Relaxed surfaces of Zn2Ta2O7 (C2/m)

Miller indices refer to the conventional cell with roughly a = 6.8 Å, b = 8.7 Å, c = 5.4 Å, beta = 104.3°. A slab's termination, or an adsorbate's site, needn't be the most stable one. Unless it was free, the lattice is the bulk crystal's, which may come from another functional.

A (021) slab (21 O, 6 Ta and 6 Zn atoms), relaxed in r2SCAN with the first 13 atoms held:
33
Lattice="6.729 0 0 2.062 6.6915 0 0 0 25.772" pbc="T T F"
O 1.161 1.809 10.733
O 7.63 4.882 11.757
O 3.33 1.089 12.14
Zn 5.426 5.69 12.463
Ta 1.161 1.588 12.55
O 4.266 4.145 12.653
O 6.078 1.996 12.886
O 3.223 6.539 13.119
Ta 4.266 2.404 13.222
Zn 2.062 4.994 13.309
O 2.096 2.903 13.632
O 6.587 5.801 14.016
O 4.266 2.183 15.039
O 4.479 4.883 7.456
O 6.589 3.794 9.049
Ta 4.54 4.393 9.109
O 5.604 0.175 9.42
Zn 6.331 1.911 9.542
O 4.365 2.503 9.524
O 2.689 4.663 9.611
Ta 7.666 5.098 9.941
Zn 3.478 0.976 10.075
O 5.347 5.773 10.291
O 2.141 4.911 15.481
Zn 1.948 3.016 15.697
Ta 6.552 5.585 15.831
O 1.062 1.489 16.248
Zn 5.825 2.081 16.23
O 4.8 6.02 16.161
O 6.551 3.817 16.352
O 5.566 0.198 16.723
Ta 2.949 6.29 16.663
O 3.01 5.8 18.316

A (021) slab with F added as an adsorbate (1 F, 21 O, 6 Ta and 6 Zn atoms, net moment 1 μB), relaxed in r2SCAN with the first 22 atoms held:
34
Lattice="6.729 0 0 2.062 6.6915 0 0 0 25.772" pbc="T T F"
O 4.479 4.883 6.206
O 6.589 3.794 7.799
Ta 4.54 4.393 7.859
O 5.604 0.175 8.17
Zn 6.331 1.911 8.292
O 4.365 2.503 8.274
O 2.689 4.663 8.361
Ta 7.666 5.098 8.691
Zn 3.478 0.976 8.825
O 5.347 5.773 9.041
O 1.161 1.809 9.483
O 7.63 4.882 10.507
O 3.33 1.089 10.89
Zn 5.426 5.69 11.213
Ta 1.161 1.588 11.3
O 4.266 4.145 11.403
O 6.078 1.996 11.636
O 3.223 6.539 11.869
Ta 4.266 2.404 11.972
Zn 2.062 4.994 12.059
O 2.096 2.903 12.382
O 6.587 5.801 12.766
O 4.253 2.283 13.84
O 2.137 5.049 14.049
Ta 6.726 5.444 14.545
Zn 2.185 2.966 14.592
O 1.258 1.219 14.908
Zn 5.897 1.965 14.919
O 6.836 3.615 14.96
O 4.936 5.733 15.047
Ta 3.103 6.114 15.401
O 5.646 0.108 15.481
F 2.965 4.098 16.128
O 3.095 6.281 17.3

A (021) slab with F added as an adsorbate (1 F, 21 O, 6 Ta and 6 Zn atoms, net moment 1 μB), relaxed in r2SCAN with the first 22 atoms held:
34
Lattice="6.729 0 0 2.062 6.6915 0 0 0 25.772" pbc="T T F"
O 4.479 4.883 6.206
O 6.589 3.794 7.799
Ta 4.54 4.393 7.859
O 5.604 0.175 8.17
Zn 6.331 1.911 8.292
O 4.365 2.503 8.274
O 2.689 4.663 8.361
Ta 7.666 5.098 8.691
Zn 3.478 0.976 8.825
O 5.347 5.773 9.041
O 1.161 1.809 9.483
O 7.63 4.882 10.507
O 3.33 1.089 10.89
Zn 5.426 5.69 11.213
Ta 1.161 1.588 11.3
O 4.266 4.145 11.403
O 6.078 1.996 11.636
O 3.223 6.539 11.869
Ta 4.266 2.404 11.972
Zn 2.062 4.994 12.059
O 2.096 2.903 12.382
O 6.587 5.801 12.766
O 4.21 2.175 13.786
O 2.102 5.067 14.21
O 1.078 1.553 14.558
Zn 2.354 3.003 14.562
Ta 6.65 5.608 14.598
O 4.851 6.09 15.058
O 6.524 3.887 15.202
Ta 3.005 6.538 15.17
Zn 5.358 2.363 15.358
O 5.62 0.315 15.519
F 3.621 3.077 16.068
O 2.916 6.473 17.06

A (021) slab with F added as an adsorbate (1 F, 21 O, 6 Ta and 6 Zn atoms, net moment 1 μB), relaxed in r2SCAN with the first 22 atoms held:
34
Lattice="6.729 0 0 2.062 6.6915 0 0 0 25.772" pbc="T T F"
O 4.479 4.883 6.206
O 6.589 3.794 7.799
Ta 4.54 4.393 7.859
O 5.604 0.175 8.17
Zn 6.331 1.911 8.292
O 4.365 2.503 8.274
O 2.689 4.663 8.361
Ta 7.666 5.098 8.691
Zn 3.478 0.976 8.825
O 5.347 5.773 9.041
O 1.161 1.809 9.483
O 7.63 4.882 10.507
O 3.33 1.089 10.89
Zn 5.426 5.69 11.213
Ta 1.161 1.588 11.3
O 4.266 4.145 11.403
O 6.078 1.996 11.636
O 3.223 6.539 11.869
Ta 4.266 2.404 11.972
Zn 2.062 4.994 12.059
O 2.096 2.903 12.382
O 6.587 5.801 12.766
O 4.127 2.261 13.848
O 6.422 3.707 13.79
O 2.144 4.876 14.32
Zn 2.233 2.944 14.43
Ta 6.565 5.465 14.645
Zn 5.907 2.118 14.73
O 4.822 6.043 14.901
O 1.043 1.627 15.058
O 5.607 0.256 15.233
Ta 2.957 6.348 15.388
F 6.642 4.301 16.186
O 2.959 5.909 17.045

A (021) slab with F added as an adsorbate (1 F, 21 O, 6 Ta and 6 Zn atoms, net moment 1 μB), relaxed in r2SCAN with the first 22 atoms held:
34
Lattice="6.729 0 0 2.062 6.6915 0 0 0 25.772" pbc="T T F"
O 4.479 4.883 6.206
O 6.589 3.794 7.799
Ta 4.54 4.393 7.859
O 5.604 0.175 8.17
Zn 6.331 1.911 8.292
O 4.365 2.503 8.274
O 2.689 4.663 8.361
Ta 7.666 5.098 8.691
Zn 3.478 0.976 8.825
O 5.347 5.773 9.041
O 1.161 1.809 9.483
O 7.63 4.882 10.507
O 3.33 1.089 10.89
Zn 5.426 5.69 11.213
Ta 1.161 1.588 11.3
O 4.266 4.145 11.403
O 6.078 1.996 11.636
O 3.223 6.539 11.869
Ta 4.266 2.404 11.972
Zn 2.062 4.994 12.059
O 2.096 2.903 12.382
O 6.587 5.801 12.766
O 4.229 2.283 13.844
O 1.971 4.898 14.165
O 4.515 5.268 14.231
Zn 2.294 2.981 14.387
O 1.196 1.446 14.626
Ta 6.478 5.577 14.609
Zn 5.914 2.103 14.954
Ta 3.144 6.278 15.032
O 5.79 0.192 15.297
O 6.529 3.86 15.274
F 3.299 0.09 15.83
O 3.069 5.83 16.853

A (021) slab with F added as an adsorbate (1 F, 21 O, 6 Ta and 6 Zn atoms, net moment 1 μB), relaxed in r2SCAN with the first 22 atoms held:
34
Lattice="6.729 0 0 2.062 6.6915 0 0 0 25.772" pbc="T T F"
O 4.479 4.883 6.206
O 6.589 3.794 7.799
Ta 4.54 4.393 7.859
O 5.604 0.175 8.17
Zn 6.331 1.911 8.292
O 4.365 2.503 8.274
O 2.689 4.663 8.361
Ta 7.666 5.098 8.691
Zn 3.478 0.976 8.825
O 5.347 5.773 9.041
O 1.161 1.809 9.483
O 7.63 4.882 10.507
O 3.33 1.089 10.89
Zn 5.426 5.69 11.213
Ta 1.161 1.588 11.3
O 4.266 4.145 11.403
O 6.078 1.996 11.636
O 3.223 6.539 11.869
Ta 4.266 2.404 11.972
Zn 2.062 4.994 12.059
O 2.096 2.903 12.382
O 6.587 5.801 12.766
O 4.247 2.217 13.83
O 2.105 5.156 14.025
Zn 2.175 2.847 14.546
Ta 6.68 5.502 14.574
O 1.085 1.24 14.695
Zn 5.904 1.956 14.875
O 6.7 3.7 14.969
O 4.913 5.943 15.1
Ta 3.058 6.159 15.452
O 5.638 0.091 15.596
O 2.797 4.169 15.821
F 3.133 6.459 17.292

A (021) slab (21 O, 6 Ta and 6 Zn atoms), relaxed in r2SCAN with the first 22 atoms held:
33
Lattice="6.729 0 0 2.062 6.6915 0 0 0 25.772" pbc="T T F"
O 4.479 4.883 6.206
O 6.589 3.794 7.799
Ta 4.54 4.393 7.859
O 5.604 0.175 8.17
Zn 6.331 1.911 8.292
O 4.365 2.503 8.274
O 2.689 4.663 8.361
Ta 7.666 5.098 8.691
Zn 3.478 0.976 8.825
O 5.347 5.773 9.041
O 1.161 1.809 9.483
O 7.63 4.882 10.507
O 3.33 1.089 10.89
Zn 5.426 5.69 11.213
Ta 1.161 1.588 11.3
O 4.266 4.145 11.403
O 6.078 1.996 11.636
O 3.223 6.539 11.869
Ta 4.266 2.404 11.972
Zn 2.062 4.994 12.059
O 2.096 2.903 12.382
O 6.587 5.801 12.766
O 4.207 2.373 13.842
O 2.128 4.946 14.26
Zn 2.227 3.003 14.441
Ta 6.532 5.683 14.601
O 4.799 6.283 14.792
O 1.028 1.656 14.944
Zn 5.84 2.238 15.026
O 6.363 4.009 15.302
Ta 2.946 6.421 15.34
O 5.578 0.323 15.427
O 3.078 5.959 16.993

A (021) slab (21 O, 6 Ta and 6 Zn atoms), relaxed in RPBE with the first 13 atoms held:
33
Lattice="6.854 0 0 2.0156 6.8564 0 0 0 26.0163" pbc="T T F"
O 1.136 1.827 10.823
O 7.733 5.029 11.819
O 3.377 1.113 12.251
Zn 5.443 5.816 12.567
Ta 1.126 1.597 12.655
O 4.306 4.203 12.808
O 6.148 2.019 13.008
O 3.152 6.692 13.208
Ta 4.317 2.442 13.361
Zn 2.016 5.079 13.45
O 2.065 2.926 13.765
O 6.579 5.866 14.197
O 4.306 2.212 15.193
O 4.539 4.944 7.47
O 6.697 3.888 9.101
Ta 4.611 4.455 9.14
O 5.781 0.108 9.417
Zn 6.459 1.922 9.549
O 4.467 2.517 9.52
O 2.722 4.694 9.643
Ta 7.823 5.19 9.981
Zn 3.607 0.951 10.12
O 5.356 5.894 10.33
O 2.102 5.001 15.686
Zn 1.836 3.088 15.897
Ta 6.489 5.705 16.035
O 4.736 6.201 16.374
O 0.976 1.521 16.496
Zn 5.837 2.116 16.467
O 6.516 3.93 16.599
O 5.599 0.151 16.915
Ta 2.847 6.44 16.876
O 2.919 5.951 18.546

A (021) slab with H added as an adsorbate (1 H, 21 O, 6 Ta and 6 Zn atoms, net moment 1 μB), relaxed in RPBE with the first 22 atoms held:
34
Lattice="6.854 0 0 2.0156 6.8564 0 0 0 26.0163" pbc="T T F"
O 4.539 4.944 6.22
O 6.697 3.888 7.851
Ta 4.611 4.455 7.89
O 5.781 0.108 8.167
Zn 6.459 1.922 8.299
O 4.467 2.517 8.27
O 2.722 4.694 8.393
Ta 7.823 5.19 8.731
Zn 3.607 0.951 8.87
O 5.356 5.894 9.08
O 1.136 1.827 9.573
O 7.733 5.029 10.569
O 3.377 1.113 11.001
Zn 5.443 5.816 11.317
Ta 1.126 1.597 11.405
O 4.306 4.203 11.558
O 6.148 2.019 11.758
O 3.152 6.692 11.958
Ta 4.317 2.442 12.111
Zn 2.016 5.079 12.2
O 2.065 2.926 12.515
O 6.579 5.866 12.947
O 4.321 2.254 13.981
O 2.007 5.239 14.361
Ta 6.58 5.718 14.803
O 0.885 1.44 14.922
Zn 2.38 2.912 14.864
Zn 5.864 2.196 15.216
O 4.742 6.204 15.194
O 6.497 4.01 15.497
Ta 2.883 6.507 15.492
O 5.576 0.178 15.815
O 2.888 6.201 17.395
H 2.08 6.305 17.922

A (021) slab with H added as an adsorbate (1 H, 21 O, 6 Ta and 6 Zn atoms), relaxed in RPBE with the first 22 atoms held:
34
Lattice="6.854 0 0 2.0156 6.8564 0 0 0 26.0163" pbc="T T F"
O 4.539 4.944 6.22
O 6.697 3.888 7.851
Ta 4.611 4.455 7.89
O 5.781 0.108 8.167
Zn 6.459 1.922 8.299
O 4.467 2.517 8.27
O 2.722 4.694 8.393
Ta 7.823 5.19 8.731
Zn 3.607 0.951 8.87
O 5.356 5.894 9.08
O 1.136 1.827 9.573
O 7.733 5.029 10.569
O 3.377 1.113 11.001
Zn 5.443 5.816 11.317
Ta 1.126 1.597 11.405
O 4.306 4.203 11.558
O 6.148 2.019 11.758
O 3.152 6.692 11.958
Ta 4.317 2.442 12.111
Zn 2.016 5.079 12.2
O 2.065 2.926 12.515
O 6.579 5.866 12.947
O 4.314 2.291 13.989
O 2.161 5.089 14.414
Zn 2.45 3.075 14.778
Ta 6.38 5.901 14.789
O 4.659 6.599 15.062
Zn 5.677 2.376 15.486
O 6.269 4.224 15.52
O 5.634 0.267 15.643
Ta 2.778 6.44 15.664
O 0.932 1.765 15.825
H 1.143 2.066 16.731
O 2.903 5.672 17.218

A (021) slab with H added as an adsorbate (1 H, 21 O, 6 Ta and 6 Zn atoms, net moment 1 μB), relaxed in RPBE with the first 22 atoms held:
34
Lattice="6.854 0 0 2.0156 6.8564 0 0 0 26.0163" pbc="T T F"
O 4.539 4.944 6.22
O 6.697 3.888 7.851
Ta 4.611 4.455 7.89
O 5.781 0.108 8.167
Zn 6.459 1.922 8.299
O 4.467 2.517 8.27
O 2.722 4.694 8.393
Ta 7.823 5.19 8.731
Zn 3.607 0.951 8.87
O 5.356 5.894 9.08
O 1.136 1.827 9.573
O 7.733 5.029 10.569
O 3.377 1.113 11.001
Zn 5.443 5.816 11.317
Ta 1.126 1.597 11.405
O 4.306 4.203 11.558
O 6.148 2.019 11.758
O 3.152 6.692 11.958
Ta 4.317 2.442 12.111
Zn 2.016 5.079 12.2
O 2.065 2.926 12.515
O 6.579 5.866 12.947
O 4.36 2.288 13.981
O 2.114 5.125 14.408
Ta 6.394 5.867 14.79
Zn 2.588 3.165 14.914
O 4.662 6.545 15.079
Zn 5.731 2.335 15.451
O 6.272 4.186 15.517
O 5.612 0.256 15.663
Ta 2.779 6.432 15.691
O 0.88 1.694 15.9
H 1.176 2.029 16.767
O 2.89 5.632 17.231

A (021) slab (21 O, 6 Ta and 6 Zn atoms), relaxed in RPBE with the first 22 atoms held:
33
Lattice="6.854 0 0 2.0156 6.8564 0 0 0 26.0163" pbc="T T F"
O 4.539 4.944 6.22
O 6.697 3.888 7.851
Ta 4.611 4.455 7.89
O 5.781 0.108 8.167
Zn 6.459 1.922 8.299
O 4.467 2.517 8.27
O 2.722 4.694 8.393
Ta 7.823 5.19 8.731
Zn 3.607 0.951 8.87
O 5.356 5.894 9.08
O 1.136 1.827 9.573
O 7.733 5.029 10.569
O 3.377 1.113 11.001
Zn 5.443 5.816 11.317
Ta 1.126 1.597 11.405
O 4.306 4.203 11.558
O 6.148 2.019 11.758
O 3.152 6.692 11.958
Ta 4.317 2.442 12.111
Zn 2.016 5.079 12.2
O 2.065 2.926 12.515
O 6.579 5.866 12.947
O 4.254 2.364 13.987
O 2.134 5.015 14.454
Zn 2.151 3.041 14.631
Ta 6.491 5.776 14.799
O 4.758 6.381 15.06
O 0.996 1.631 15.204
Zn 5.897 2.235 15.238
O 6.393 4.069 15.485
O 5.638 0.247 15.612
Ta 2.863 6.522 15.579
O 2.97 6.051 17.25

A (021) slab with H added as an adsorbate (1 H, 21 O, 6 Ta and 6 Zn atoms, net moment 1 μB), relaxed in r2SCAN with the first 10 atoms held:
34
Lattice="6.729 0 0 2.062 6.6915 0 0 0 25.772" pbc="T T F"
O 4.479 4.893 6.207
O 6.591 3.793 7.798
Ta 4.544 4.394 7.856
O 5.608 0.172 8.172
Zn 6.333 1.909 8.289
O 4.367 2.501 8.262
O 2.693 4.657 8.365
Ta 7.671 5.094 8.692
Zn 3.487 0.975 8.824
O 5.349 5.774 9.04
O 1.239 1.612 9.417
O 7.539 4.924 10.518
O 3.439 1.066 10.976
Zn 5.642 5.662 11.191
Ta 1.258 1.517 11.272
O 4.466 4.12 11.254
O 6.166 1.95 11.686
Ta 4.344 2.476 11.973
O 3.275 6.502 11.952
Zn 1.924 5.092 12.136
O 2.195 2.962 12.221
O 6.78 5.694 12.852
O 4.257 2.479 13.872
Zn 2.328 3.004 14.322
O 2.185 4.957 14.37
O 1.054 1.609 14.592
Ta 6.699 5.607 14.72
O 4.909 6.149 14.94
Zn 5.854 2.242 15.017
Ta 3.058 6.51 15.209
O 6.56 3.932 15.456
O 5.625 0.36 15.559
O 3.102 6.307 17.107
H 2.295 6.512 17.596

A (021) slab with H added as an adsorbate (1 H, 21 O, 6 Ta and 6 Zn atoms, net moment 1 μB), relaxed in r2SCAN with the first 10 atoms held:
34
Lattice="6.729 0 0 2.062 6.6915 0 0 0 25.772" pbc="T T F"
O 4.479 4.893 6.207
O 6.591 3.793 7.798
Ta 4.544 4.394 7.856
O 5.608 0.172 8.172
Zn 6.333 1.909 8.289
O 4.367 2.501 8.262
O 2.693 4.657 8.365
Ta 7.671 5.094 8.692
Zn 3.487 0.975 8.824
O 5.349 5.774 9.04
O 1.278 1.592 9.403
O 7.523 4.95 10.523
O 3.411 1.002 11.068
Zn 5.678 5.665 11.191
Ta 1.233 1.535 11.287
O 4.297 4.295 11.257
O 6.152 2.105 11.546
Ta 4.307 2.577 11.891
Zn 2.085 4.994 11.969
O 3.082 6.607 12.142
O 2.149 3.002 12.293
O 6.813 5.46 12.927
O 4.276 2.595 13.837
Zn 2.396 2.967 14.357
Ta 6.724 5.581 14.733
Zn 5.89 2.245 14.786
O 2.03 4.843 14.825
O 1.062 1.685 14.851
O 4.9 6.048 14.884
O 5.595 0.386 15.347
Ta 3.064 6.479 15.389
O 6.359 3.905 15.811
H 7.102 3.616 16.358
O 3.181 6.413 17.102

A (021) slab with H added as an adsorbate (1 H, 21 O, 6 Ta and 6 Zn atoms, net moment 1 μB), relaxed in r2SCAN with the first 10 atoms held:
34
Lattice="6.729 0 0 2.062 6.6915 0 0 0 25.772" pbc="T T F"
O 4.479 4.893 6.207
O 6.591 3.793 7.798
Ta 4.544 4.394 7.856
O 5.608 0.172 8.172
Zn 6.333 1.909 8.289
O 4.367 2.501 8.262
O 2.693 4.657 8.365
Ta 7.671 5.094 8.692
Zn 3.487 0.975 8.824
O 5.349 5.774 9.04
O 1.214 1.559 9.421
O 7.591 5.058 10.523
O 3.386 1.018 11.052
Zn 5.609 5.62 11.133
Ta 1.231 1.433 11.286
O 4.189 4.26 11.274
O 6.048 1.996 11.528
Ta 4.309 2.533 11.929
Zn 1.971 4.954 12.11
O 2.147 2.898 12.229
O 2.924 6.679 12.627
O 6.571 5.236 12.821
O 4.289 2.574 13.825
Zn 2.397 2.981 14.293
O 2.02 4.875 14.31
Ta 6.649 5.561 14.617
O 4.942 6.428 14.64
Ta 3.042 6.576 14.731
O 1.041 1.798 14.821
Zn 5.853 2.349 15.035
O 5.687 0.376 15.181
O 6.224 4.105 15.646
O 3.161 6.018 16.568
H 3.958 5.676 16.978

A (021) slab with H added as an adsorbate (1 H, 21 O, 6 Ta and 6 Zn atoms, net moment 1 μB), relaxed in r2SCAN with the first 10 atoms held:
34
Lattice="6.729 0 0 2.062 6.6915 0 0 0 25.772" pbc="T T F"
O 4.479 4.893 6.207
O 6.591 3.793 7.798
Ta 4.544 4.394 7.856
O 5.608 0.172 8.172
Zn 6.333 1.909 8.289
O 4.367 2.501 8.262
O 2.693 4.657 8.365
Ta 7.671 5.094 8.692
Zn 3.487 0.975 8.824
O 5.349 5.774 9.04
O 1.189 1.558 9.469
O 7.583 5.058 10.523
O 3.382 0.981 11.086
Zn 5.64 5.606 11.141
O 4.306 4.182 11.184
Ta 1.233 1.412 11.328
O 6.058 1.946 11.609
Ta 4.315 2.511 11.939
Zn 1.896 4.952 12.149
O 2.167 2.923 12.218
O 2.954 6.611 12.621
O 6.608 5.229 12.853
O 4.291 2.602 13.845
Zn 2.407 2.991 14.297
O 2.025 4.878 14.382
O 1.03 1.796 14.748
Ta 6.658 5.561 14.657
O 4.951 6.417 14.665
Ta 3.052 6.572 14.754
Zn 5.856 2.358 15.03
O 5.691 0.38 15.208
O 6.247 4.098 15.684
O 3.172 6.111 16.617
H 3.972 5.802 17.046

A (021) slab (21 O, 6 Ta and 6 Zn atoms), relaxed in r2SCAN with the first 10 atoms held:
33
Lattice="6.729 0 0 2.062 6.6915 0 0 0 25.772" pbc="T T F"
O 4.479 4.893 6.207
O 6.591 3.793 7.798
Ta 4.544 4.394 7.856
O 5.608 0.172 8.172
Zn 6.333 1.909 8.289
O 4.367 2.501 8.262
O 2.693 4.657 8.365
Ta 7.671 5.094 8.692
Zn 3.487 0.975 8.824
O 5.349 5.774 9.04
O 1.225 1.616 9.426
O 7.551 4.899 10.511
O 3.419 1.072 10.993
O 4.438 4.11 11.232
Zn 5.628 5.646 11.161
Ta 1.235 1.516 11.277
O 6.146 1.97 11.705
O 3.2 6.503 11.92
Ta 4.321 2.487 11.998
Zn 1.909 5.047 12.175
O 2.177 2.931 12.257
O 6.751 5.608 12.804
O 4.275 2.558 13.884
Zn 2.342 3.026 14.404
O 2.171 4.96 14.351
Ta 6.596 5.699 14.655
O 4.873 6.381 14.656
O 1.056 1.74 14.841
Zn 5.895 2.336 15.057
Ta 3.028 6.51 15.279
O 5.641 0.388 15.397
O 6.364 4.104 15.497
O 3.243 6.159 16.948

A (021) slab with H added as an adsorbate (1 H, 21 O, 6 Ta and 6 Zn atoms, net moment 1 μB), relaxed in r2SCAN with the first 22 atoms held:
34
Lattice="6.729 0 0 2.062 6.6915 0 0 0 25.772" pbc="T T F"
O 4.479 4.883 6.206
O 6.589 3.794 7.799
Ta 4.54 4.393 7.859
O 5.604 0.175 8.17
Zn 6.331 1.911 8.292
O 4.365 2.503 8.274
O 2.689 4.663 8.361
Ta 7.666 5.098 8.691
Zn 3.478 0.976 8.825
O 5.347 5.773 9.041
O 1.161 1.809 9.483
O 7.63 4.882 10.507
O 3.33 1.089 10.89
Zn 5.426 5.69 11.213
Ta 1.161 1.588 11.3
O 4.266 4.145 11.403
O 6.078 1.996 11.636
O 3.223 6.539 11.869
Ta 4.266 2.404 11.972
Zn 2.062 4.994 12.059
O 2.096 2.903 12.382
O 6.587 5.801 12.766
O 4.133 2.307 13.82
O 2.321 4.95 14.16
Zn 2.15 2.985 14.452
Ta 6.768 5.545 14.556
O 6.856 3.697 14.874
O 5.012 5.904 15.073
O 5.853 0.273 15.251
Zn 5.37 2.376 15.432
Ta 3.107 6.216 15.452
O 1.61 1.504 15.656
H 1.164 1.963 16.383
O 2.909 5.471 16.985

A (021) slab (28 O, 8 Ta and 8 Zn atoms), relaxed in r2SCAN+rVV10 with the first 22 atoms held:
44
Lattice="6.7233 0 0 2.0908 6.6583 0 0 0 28.9768" pbc="T T F"
O 7.636 4.842 11.741
O 3.333 1.086 12.113
Zn 5.452 5.663 12.444
Ta 1.177 1.597 12.531
O 4.275 4.135 12.606
O 6.088 1.997 12.857
O 3.269 6.517 13.108
Ta 4.275 2.397 13.184
Zn 2.091 4.989 13.27
O 2.119 2.908 13.602
O 6.63 5.81 13.974
O 4.275 2.178 15.003
O 2.063 5.08 15.375
Zn 2.091 2.999 15.707
Ta 6.63 5.591 15.793
O 0.913 1.471 15.868
O 4.817 5.991 16.119
O 6.63 3.853 16.371
Ta 3.005 6.391 16.446
Zn 5.452 2.325 16.532
O 5.481 0.244 16.864
O 3.269 3.146 17.236
O 4.397 4.716 7.541
O 6.593 3.639 9.064
Ta 4.563 4.237 9.186
O 7.906 6.613 9.185
Zn 6.33 1.724 9.482
O 4.427 2.306 9.576
O 2.715 4.334 9.76
Ta 7.707 4.953 9.904
Zn 3.19 0.989 10.058
O 5.394 5.708 10.252
O 1.234 1.611 10.657
O 2.947 6.377 18.32
O 5.511 2.28 18.725
Zn 5.625 0.341 18.919
Ta 3.198 3.035 19.073
O 1.466 3.654 19.217
O 6.478 5.682 19.401
Zn 4.575 6.264 19.495
O 2.999 1.375 19.792
Ta 6.342 3.751 19.791
O 4.312 4.349 19.913
O 6.508 3.272 21.436

A (001) slab (21 O, 6 Ta and 6 Zn atoms), relaxed in r2SCAN+rVV10 with the first 13 atoms held:
33
Lattice="5.3889 0 0 -1.1948 5.2548 0 0 0 30.3706" pbc="T T F"
Zn 2.534 0.653 12.607
Zn 0.075 2.615 12.607
O 4.122 0.893 13.688
O -0.044 4.217 13.688
O 1.287 1.612 14.009
Ta 4.136 5.181 14.669
O 3.005 3.765 15.185
Ta 1.874 2.348 15.702
O 0.529 0.663 16.362
O 3.083 1.383 16.682
O 0.665 3.313 16.682
Zn 4.671 1.622 17.764
Zn 0.546 4.915 17.764
O 0.857 0.693 8.178
Zn -0.299 4.141 8.406
O 4.064 2.575 8.805
O 1.216 3.211 9.218
Ta 0.061 1.498 9.642
O 3.512 4.995 10.076
Ta 2.666 3.321 10.501
O 1.446 1.55 11.101
O 4.131 2.275 11.277
O 1.804 4.111 11.896
O 4.205 3.419 18.474
O 3.074 0 19.094
O 0.37 0.725 19.269
Ta 3.344 4.209 19.869
O 2.498 2.535 20.295
Ta 1.755 0.777 20.729
O -0.595 4.319 21.152
O 1.945 4.955 21.565
Zn 0.92 3.389 21.964
O 0.959 1.582 22.193

A (010) slab (21 O, 6 Ta and 6 Zn atoms), relaxed in r2SCAN+rVV10 with the first 11 atoms held:
33
Lattice="5.3111 0 0 1.6087 6.528 0 0 0 26.4693" pbc="T T F"
O 4.543 1.402 11.688
Zn 0.804 3.264 11.662
O 2.377 5.126 11.688
O 2.656 0 13.235
Ta 3.591 1.636 13.235
O 2.172 2.956 13.235
O 4.748 3.572 13.235
Ta 3.329 4.892 13.235
O 4.543 1.402 14.782
Zn 0.804 3.264 14.807
O 2.377 5.126 14.782
O 1.225 1.47 7.459
O 5.695 5.058 7.459
Zn 0 0 7.659
O 3.46 3.264 8.509
Ta 2.427 1.678 8.851
Ta 4.492 4.85 8.851
O 3.888 0.453 9.1
O 3.032 6.075 9.1
O 1.587 1.976 10.438
O 5.333 4.552 10.438
Zn 0 0 10.591
Zn 0 0 15.879
O 1.587 1.976 16.032
O 5.333 4.552 16.032
O 3.888 0.453 17.369
O 3.032 6.075 17.369
Ta 2.427 1.678 17.618
Ta 4.492 4.85 17.618
O 3.46 3.264 17.96
Zn 0 0 18.81
O 1.225 1.47 19.011
O 5.695 5.058 19.011

A (110) slab (21 O, 6 Ta and 6 Zn atoms), relaxed in r2SCAN+rVV10 with the first 15 atoms held:
33
Lattice="5.3111 0 0 0.8044 5.3285 0 0 0 29.8929" pbc="T T F"
O 0.768 0.364 11.843
O 3.943 3.518 12.123
O 1.368 3.14 12.61
O 3.739 0.966 12.89
Zn 5.311 4.572 13.33
Ta 2.786 2.332 13.653
O 3.739 3.412 14.786
O 1.851 1.33 14.946
O 0.768 4.576 15.107
Ta 0.916 0.328 16.24
Zn 4.507 3.416 16.563
O 5.275 1.694 17.003
O 3.139 4.848 17.283
O 5.875 4.47 17.77
O 2.934 2.296 18.05
O 2.24 1.678 7.561
O 5.252 4.579 7.613
Zn 0.873 2.952 8.168
Ta 3.559 0.68 8.39
O 4.756 1.826 9.238
O 3.516 5.202 9.839
O 1.465 3.222 10.032
Ta 2.484 4.294 11.127
Zn 5.365 2.094 11.2
Zn 3.649 0.566 18.693
Ta 2.023 3.694 18.766
O 3.042 4.767 19.861
O 0.99 2.786 20.054
O 4.257 0.834 20.655
Ta 5.455 1.979 21.502
Zn 3.634 5.036 21.725
O 1.463 0.982 22.332
O 4.566 3.409 22.28

A (021) slab (42 O, 12 Ta and 12 Zn atoms), relaxed in r2SCAN+rVV10 with the first 22 atoms held:
66
Lattice="6.7233 0 0 2.0908 6.6583 0 0 0 35.5009" pbc="T T F"
O 4.275 2.178 15.003
O 2.063 5.08 15.375
Zn 2.091 2.999 15.707
Ta 6.63 5.591 15.793
O 0.913 1.471 15.868
O 4.817 5.991 16.119
O 6.63 3.853 16.371
Ta 3.005 6.391 16.446
Zn 5.452 2.325 16.532
O 5.481 0.244 16.864
O 3.269 3.146 17.236
O 3.004 6.172 18.265
O 5.424 2.415 18.637
Zn 5.452 0.335 18.969
Ta 3.268 2.927 19.055
O 6.365 5.465 19.13
O 1.455 3.327 19.382
O 3.269 1.189 19.633
Ta 6.366 3.727 19.708
Zn 4.182 6.319 19.794
O 4.21 4.238 20.126
O 6.63 0.482 20.498
O 4.261 4.531 7.574
O 7.899 6.538 9.05
O 6.555 3.584 9.087
Ta 4.503 4.154 9.234
Zn 6.306 1.641 9.482
O 4.417 2.237 9.671
O 2.669 4.276 9.89
Ta 7.661 4.936 9.872
Zn 3.118 0.958 10.084
O 5.369 5.684 10.177
O 1.218 1.46 10.612
O 7.485 4.984 11.726
O 3.28 1.052 12.211
Zn 5.592 5.579 12.332
Ta 1.166 1.524 12.506
O 4.279 4.163 12.624
O 6.06 2.035 12.678
Ta 4.261 2.414 13.184
O 3.127 6.543 13.232
Zn 1.973 4.983 13.265
O 2.069 2.91 13.549
O 6.639 5.807 13.982
O 6.356 3.511 21.519
O 4.204 6.407 21.952
Zn 4.299 4.334 22.236
Ta 6.644 0.245 22.317
O 3.146 2.775 22.269
O 4.845 0.624 22.823
O 1.993 5.155 22.877
Ta 3.015 1.135 22.995
Zn 7.404 3.739 23.169
O 0.902 1.608 23.29
O 5.511 4.334 23.775
O 2.964 1.2 24.889
O 7.627 3.634 25.324
Zn 1.063 1.701 25.417
Ta 5.335 4.382 25.629
O 3.603 5.042 25.611
O 6.488 0.423 25.83
Zn 4.599 1.018 26.019
Ta 1.769 5.164 26.267
O 6.441 5.733 26.414
O 5.097 2.78 26.451
O 2.012 4.787 27.927
